Relaxed structures from a DFT study of the gas-phase oxidative addition RhCl(CO) + CH4 → RhH(CH3)Cl(CO)

They can include metastable forms and fragments. Learned potentials proposed many of the starting structures.

A free molecule (2 C, 1 Cl, 4 H, 1 O and 1 Rh atoms, singlet), relaxed in ωB97X-D3(BJ):
9
pbc="F F F"
Rh 0.274 -0.893 0.493
C -0.054 1.058 0.121
H -0.896 1.343 0.775
H -0.296 1.279 -0.927
H 0.86 1.582 0.427
C -1.058 -1.293 -0.746
O -1.851 -1.52 -1.531
Cl 1.838 -0.604 2.086
H 1.185 -0.954 -0.697
